Relaxed structures: In0.5625Ga0.4375As/In0.75Al0.25As0.0625P0.9375 on InP(001)

Each layer is strained to the substrate's lattice, and an alloy is one quasirandom cell.

A superlattice of the two layers (Al5As25Ga11In32P23), relaxed in r2SCAN:
96
Lattice="8.3226 0 0 0 8.3226 0 0 0 34.7491" pbc="T T T"
Ga 4.199 4.198 0.781
In 8.296 4.198 0.752
In 4.195 8.293 0.834
In 8.288 8.279 0.817
As 2.172 4.265 2.177
As 6.16 4.162 2.28
As 2.075 8.217 2.351
As 6.246 0.007 2.454
In 2.092 2.137 3.718
Ga 6.227 2.142 3.729
Ga 2.097 6.18 3.703
Ga 6.229 6.188 3.71
As 0 6.138 5.056
As 4.164 6.149 5.078
As 4.267 2.178 5.189
As 8.216 2.185 5.168
Ga 4.196 4.202 6.574
Ga 8.287 4.2 6.569
In 4.197 8.288 6.593
In 8.281 8.287 6.594
As 2.082 4.171 7.879
As 6.241 4.268 7.995
As 2.089 0.01 8.098
As 6.227 8.22 8.214
In 6.225 2.147 9.569
In 2.106 2.16 9.563
In 2.103 6.181 9.56
Ga 6.229 6.177 9.56
As 8.219 6.204 10.978
As 0.006 2.103 11.095
As 4.273 6.121 11.063
As 4.165 2.21 11.181
Ga 4.207 4.203 12.618
In 8.29 4.193 12.63
In 4.199 8.292 12.555
In 8.28 8.278 12.567
As 2.187 4.266 14.033
As 6.146 4.162 14.149
As 2.084 8.219 14.076
As 6.233 0.005 14.192
In 2.104 2.09 15.518
Ga 6.213 2.089 15.539
Ga 2.109 6.234 15.495
Ga 6.216 6.238 15.519
As 0.007 6.224 16.82
As 8.218 2.092 16.945
As 4.156 6.258 16.891
As 4.262 2.064 17.013
In 4.191 4.203 18.502
In 8.29 4.203 18.475
In 8.291 8.275 18.454
In 4.192 8.277 18.558
P 2.069 4.161 19.904
P 2.043 8.319 19.941
P 6.25 4.284 20
P 6.282 8.197 20.037
In 6.266 2.097 21.346
In 2.044 2.097 21.392
In 2.042 6.221 21.394
Al 6.267 6.22 21.385
P 4.272 6.238 22.685
P 4.177 2.076 22.778
P 8.197 6.134 22.809
P 8.292 2.183 22.885
In 4.218 4.185 24.193
Al 8.264 4.174 24.211
In 4.225 8.291 24.191
In 8.259 8.305 24.208
P 1.981 4.179 25.465
P 2.086 8.305 25.554
P 6.339 4.167 25.676
P 6.235 8.314 25.767
In 2.096 2.103 26.95
Al 6.221 2.096 26.961
In 2.054 6.219 26.982
Al 6.26 6.224 26.991
P 4.272 2.1 28.321
P 4.263 6.219 28.291
As 8.211 2.072 28.387
P 8.213 6.247 28.357
In 4.223 4.178 29.81
In 4.22 8.303 29.77
In 8.268 4.215 29.876
In 8.267 8.265 29.907
P 2.102 4.168 31.223
P 2.127 8.317 31.236
P 6.224 4.261 31.389
P 6.189 8.219 31.4
In 2.115 2.091 32.698
In 2.126 6.233 32.707
Al 6.21 6.23 32.727
In 6.213 2.088 32.75
P 8.22 6.259 34.006
P 0.016 2.059 34.134
P 4.276 6.155 34.139
P 4.152 2.174 34.248
